Relaxed structures: Fm-3m NbC(100) on Pm-3m Cu3Au(110)

6 cells of NbC(100) on 3 of Cu3Au(110), with [011] along [1-11]; the film is strained by +2.0% and −3.9% in the plane and +0.5% along its normal. The learned potential PET-MAD placed the film on the substrate, for up to three pairs of terminations. DFT then relaxed up to 6 Å on each side of the interface, with the rest of the substrate held and the rest of the film rigid, and the same atoms of each slab alone.

The interface (15 Au, 36 C, 45 Cu and 36 Nb atoms), relaxed in r2SCAN+rVV10:
132
Lattice="3.726 5.2693 0 -7.4519 5.2693 0 0 0 38.4" pbc="T T F"
Au -3.725 2.634 6.645
Au 0.001 2.634 6.645
Au -3.725 7.903 6.645
Cu -3.728 5.269 6.721
Cu -0.002 5.269 6.721
Cu 3.724 5.269 6.721
Cu -1.863 1.32 7.907
Cu -1.863 3.95 7.905
Cu 1.863 3.95 7.905
Cu -5.589 6.589 7.907
Cu -1.863 6.589 7.907
Cu -1.863 9.22 7.905
Cu -0.01 2.634 9.257
Au -7.45 5.269 9.279
Au -3.724 5.269 9.279
Au 0.002 5.269 9.279
Cu -3.736 7.904 9.257
Cu -0.01 7.904 9.257
Cu -1.863 1.324 10.558
Cu -1.863 3.948 10.56
Cu 1.863 3.948 10.56
Cu -5.589 6.593 10.558
Cu -1.863 6.593 10.558
Cu -1.863 9.217 10.56
Cu 0 0 11.873
Au -3.726 2.635 11.873
Au 0 2.635 11.873
Cu -3.726 5.269 11.873
Cu 0 5.269 11.873
Au -3.726 7.904 11.873
Cu -1.863 1.317 13.191
Cu -5.589 3.952 13.191
Cu -1.863 3.952 13.191
Cu 1.863 3.952 13.191
Cu -5.589 6.587 13.191
Cu -1.863 6.587 13.191
Au -0.004 0.038 14.442
Cu 0.013 7.893 14.448
Cu -3.852 7.87 14.485
Cu 0.058 2.626 14.56
Au 0.081 5.21 14.568
Au -3.776 5.272 14.599
Cu -1.966 9.017 15.568
Cu -1.851 3.881 15.702
Cu -1.773 6.566 15.685
Cu -1.942 1.429 15.782
Cu -5.844 6.414 16.009
Cu 2.311 4.136 16.06
Au -3.791 2.805 17.083
Au -3.772 7.324 17.06
Au 0.303 3.326 17.175
Cu -0.513 0.783 17.508
Cu -6.146 4.406 17.732
Cu -1.481 5.208 17.67
Cu 0.826 5.782 18.402
Cu -1.715 2.846 18.545
Cu 2.687 3.915 18.546
Cu -3.821 5.04 18.519
Cu -5.895 6.721 18.546
Cu -1.878 7.392 18.662
C 0.515 5.71 20.426
Nb -1.029 0.882 20.533
C -1.342 3.085 20.464
Nb 0.809 3.519 20.549
Nb -5.987 4.427 20.535
C -3.821 4.842 20.485
Nb -1.647 5.262 20.543
C -6.308 6.604 20.474
C -4.437 9.234 20.484
Nb -3.522 2.639 20.566
Nb -4.112 7.06 20.585
C -1.959 7.484 20.55
C -1.032 0.889 22.676
C -3.511 2.644 22.689
Nb -1.343 3.078 22.739
C 0.834 3.526 22.677
C -5.994 4.41 22.688
Nb -3.824 4.838 22.743
C -1.649 5.279 22.69
Nb 0.525 5.719 22.734
Nb -6.311 6.599 22.738
C -4.134 7.04 22.698
Nb -4.443 9.245 22.739
Nb -1.953 7.483 22.753
Nb -1.028 0.889 24.933
Nb -3.513 2.647 24.934
Nb 0.834 3.524 24.928
Nb -5.994 4.407 24.947
Nb -1.651 5.28 24.942
Nb -4.132 7.041 24.936
C -1.34 3.085 24.977
C -3.822 4.844 24.985
C 0.525 5.719 24.976
C -6.306 6.601 24.98
C -1.959 7.478 24.989
C -4.446 9.235 24.981
C -1.028 0.891 27.203
C -3.512 2.647 27.203
Nb -1.338 3.086 27.203
C 0.835 3.526 27.203
C -5.996 4.404 27.203
Nb -3.822 4.843 27.203
C -1.649 5.282 27.203
Nb 0.525 5.721 27.203
Nb -6.306 6.599 27.203
C -4.133 7.038 27.203
Nb -1.959 7.478 27.203
Nb -4.443 9.234 27.203
Nb -1.029 0.891 29.405
Nb -3.513 2.648 29.405
Nb 0.834 3.526 29.405
Nb -5.997 4.404 29.405
Nb -1.65 5.282 29.405
Nb -4.134 7.039 29.405
C -1.339 3.086 29.46
C -3.824 4.842 29.46
C 0.523 5.721 29.46
C -6.308 6.599 29.46
C -1.96 7.477 29.46
C -4.444 9.233 29.46
Nb -1.339 3.087 31.535
Nb -3.824 4.844 31.535
Nb 0.523 5.722 31.535
Nb -6.307 6.6 31.535
Nb -1.96 7.478 31.535
Nb -4.444 9.235 31.535
C -1.029 0.89 31.756
C -3.513 2.647 31.756
C 0.834 3.525 31.756
C -5.997 4.403 31.756
C -1.65 5.281 31.756
C -4.134 7.038 31.756

The strained slab of Fm-3m NbC(100) alone (36 C and 36 Nb atoms), relaxed in r2SCAN+rVV10:
72
Lattice="3.726 5.2693 0 -7.4519 5.2693 0 0 0 25.6" pbc="T T F"
C -1.325 3.087 7.145
C -3.809 4.844 7.145
C 0.538 5.722 7.145
C -6.293 6.6 7.145
C -1.946 7.479 7.145
C -4.43 9.235 7.145
Nb -1.014 0.892 7.335
Nb -3.498 2.648 7.335
Nb 0.849 3.526 7.335
Nb -5.982 4.405 7.335
Nb -1.635 5.283 7.335
Nb -4.119 7.039 7.335
C -1.014 0.892 9.406
C -3.497 2.648 9.406
C 0.849 3.526 9.406
C -5.982 4.405 9.406
C -1.635 5.283 9.406
C -4.119 7.039 9.406
Nb -1.324 3.087 9.493
Nb -3.808 4.843 9.494
Nb 0.539 5.721 9.494
Nb -6.292 6.6 9.494
Nb -1.945 7.478 9.493
Nb -4.429 9.234 9.494
Nb -1.011 0.89 11.649
Nb -3.494 2.648 11.649
Nb 0.851 3.524 11.649
Nb -5.98 4.401 11.648
Nb -1.633 5.279 11.649
Nb -4.115 7.039 11.649
C -1.321 3.085 11.717
C -3.807 4.844 11.717
C 0.541 5.721 11.717
C -6.288 6.598 11.717
C -1.941 7.475 11.717
C -4.428 9.234 11.717
C -1.013 0.892 13.931
C -3.497 2.648 13.931
Nb -1.324 3.087 13.931
C 0.85 3.526 13.931
C -5.981 4.405 13.931
Nb -3.808 4.844 13.931
C -1.634 5.283 13.931
Nb 0.539 5.722 13.931
Nb -6.292 6.6 13.931
C -4.118 7.039 13.931
Nb -1.945 7.478 13.931
Nb -4.429 9.235 13.931
Nb -1.015 0.892 16.133
Nb -3.499 2.649 16.133
Nb 0.848 3.527 16.133
Nb -5.983 4.405 16.133
Nb -1.636 5.283 16.133
Nb -4.12 7.04 16.133
C -1.325 3.087 16.189
C -3.809 4.843 16.189
C 0.538 5.721 16.189
C -6.293 6.6 16.189
C -1.946 7.478 16.189
C -4.43 9.234 16.189
Nb -1.325 3.088 18.263
Nb -3.809 4.845 18.263
Nb 0.538 5.723 18.263
Nb -6.293 6.601 18.263
Nb -1.946 7.479 18.263
Nb -4.43 9.236 18.263
C -1.014 0.891 18.483
C -3.498 2.647 18.483
C 0.849 3.526 18.483
C -5.982 4.404 18.483
C -1.635 5.282 18.483
C -4.119 7.038 18.483

The interface (15 Au, 36 C, 45 Cu and 36 Nb atoms), relaxed in r2SCAN+rVV10:
132
Lattice="3.726 5.2693 0 -7.4519 5.2693 0 0 0 38.4" pbc="T T F"
Cu -1.863 1.419 6.637
Cu -1.863 3.848 6.638
Cu 1.863 3.848 6.638
Cu -5.59 6.688 6.637
Cu -1.864 6.688 6.637
Cu -1.863 9.117 6.638
Au 0 -0.001 7.67
Cu -3.727 2.635 7.724
Cu -0.001 2.635 7.724
Au -3.726 5.269 7.67
Au 0 5.269 7.67
Cu -3.726 7.904 7.724
Cu -5.589 3.973 9.103
Cu -1.863 3.973 9.103
Cu 1.863 3.973 9.103
Cu -5.589 6.566 9.102
Cu -1.863 6.566 9.102
Cu 1.863 6.566 9.102
Au -3.725 2.634 10.381
Au 0.001 2.634 10.381
Cu -3.727 5.269 10.359
Cu -0.001 5.269 10.359
Cu 3.725 5.269 10.359
Au -3.725 7.904 10.381
Cu -1.863 1.317 11.68
Cu -5.589 3.952 11.68
Cu -1.863 3.952 11.68
Cu 1.863 3.952 11.68
Cu -5.589 6.587 11.68
Cu -1.863 6.587 11.68
Au 0 0 12.997
Cu -3.726 2.635 12.997
Cu 0 2.635 12.997
Au -3.726 5.269 12.997
Au 0 5.269 12.997
Cu -3.726 7.904 12.997
Cu -1.87 6.596 14.243
Cu -1.859 1.355 14.285
Cu -1.863 3.908 14.282
Cu 1.859 3.941 14.286
Cu -5.58 6.601 14.304
Cu -1.854 9.199 14.261
Cu -7.426 5.284 15.527
Cu -3.81 5.224 15.603
Cu 0.028 5.254 15.591
Au -3.703 7.937 15.618
Au 0.08 2.61 15.73
Au -0.059 7.876 15.691
Cu -1.972 6.379 16.717
Cu -1.852 3.967 16.76
Cu 1.836 6.591 16.816
Cu -5.634 3.991 16.888
Cu 1.892 4.044 16.884
Cu -5.335 6.669 17.026
Au 0.114 0.299 18.026
Au 0.043 5.341 18.191
Au -3.684 4.97 18.262
Cu -3.864 8.31 18.387
Cu -0.729 2.746 18.499
Cu -1.44 7.58 18.622
C -4.256 8.925 20.345
C -1.148 2.793 20.42
C -3.622 4.569 20.424
C 0.727 5.441 20.409
C -6.104 6.317 20.491
C -1.758 7.188 20.505
Nb -3.287 2.36 20.595
Nb 1.07 3.241 20.592
Nb -5.816 4.17 20.551
Nb -1.465 4.981 20.583
Nb 2.871 5.867 20.598
Nb -3.969 6.747 20.606
C -0.828 0.609 22.71
C -3.315 2.362 22.688
C 1.036 3.248 22.689
C -5.799 4.123 22.682
C -1.451 4.998 22.695
C -3.935 6.755 22.712
Nb -1.765 7.199 22.732
Nb -1.14 2.804 22.754
Nb -3.629 4.551 22.769
Nb 0.724 5.445 22.76
Nb -6.109 6.321 22.771
Nb -4.232 8.954 22.755
Nb -0.834 0.601 24.937
Nb -3.309 2.37 24.931
Nb 1.028 3.231 24.933
Nb -5.797 4.125 24.94
Nb -1.446 5.004 24.933
Nb -3.927 6.759 24.941
C -1.138 2.802 24.985
C -3.622 4.563 24.983
C 0.725 5.437 24.98
C -6.107 6.316 24.998
C -1.758 7.197 24.986
C -4.245 8.949 24.977
C -0.828 0.607 27.207
C -3.312 2.364 27.207
Nb -1.138 2.803 27.207
C 1.035 3.242 27.207
C -5.796 4.12 27.207
Nb -3.622 4.559 27.207
C -1.449 4.998 27.207
Nb 0.724 5.438 27.207
Nb -6.107 6.316 27.207
C -3.933 6.755 27.207
Nb -1.76 7.194 27.207
Nb -4.244 8.95 27.207
Nb -0.829 0.608 29.409
Nb -3.313 2.364 29.409
Nb 1.034 3.243 29.409
Nb -5.797 4.121 29.409
Nb -1.45 4.999 29.409
Nb -3.934 6.755 29.409
C -1.14 2.802 29.465
C -3.624 4.559 29.465
C 0.723 5.437 29.465
C -6.108 6.315 29.465
C -1.761 7.194 29.465
C -4.245 8.95 29.465
Nb -1.14 2.804 31.539
Nb -3.624 4.56 31.539
Nb 0.723 5.439 31.539
Nb -6.108 6.317 31.539
Nb -1.761 7.195 31.539
Nb -4.245 8.951 31.539
C -0.829 0.607 31.76
C -3.313 2.363 31.76
C 1.034 3.241 31.76
C -5.797 4.12 31.76
C -1.45 4.998 31.76
C -3.934 6.754 31.76
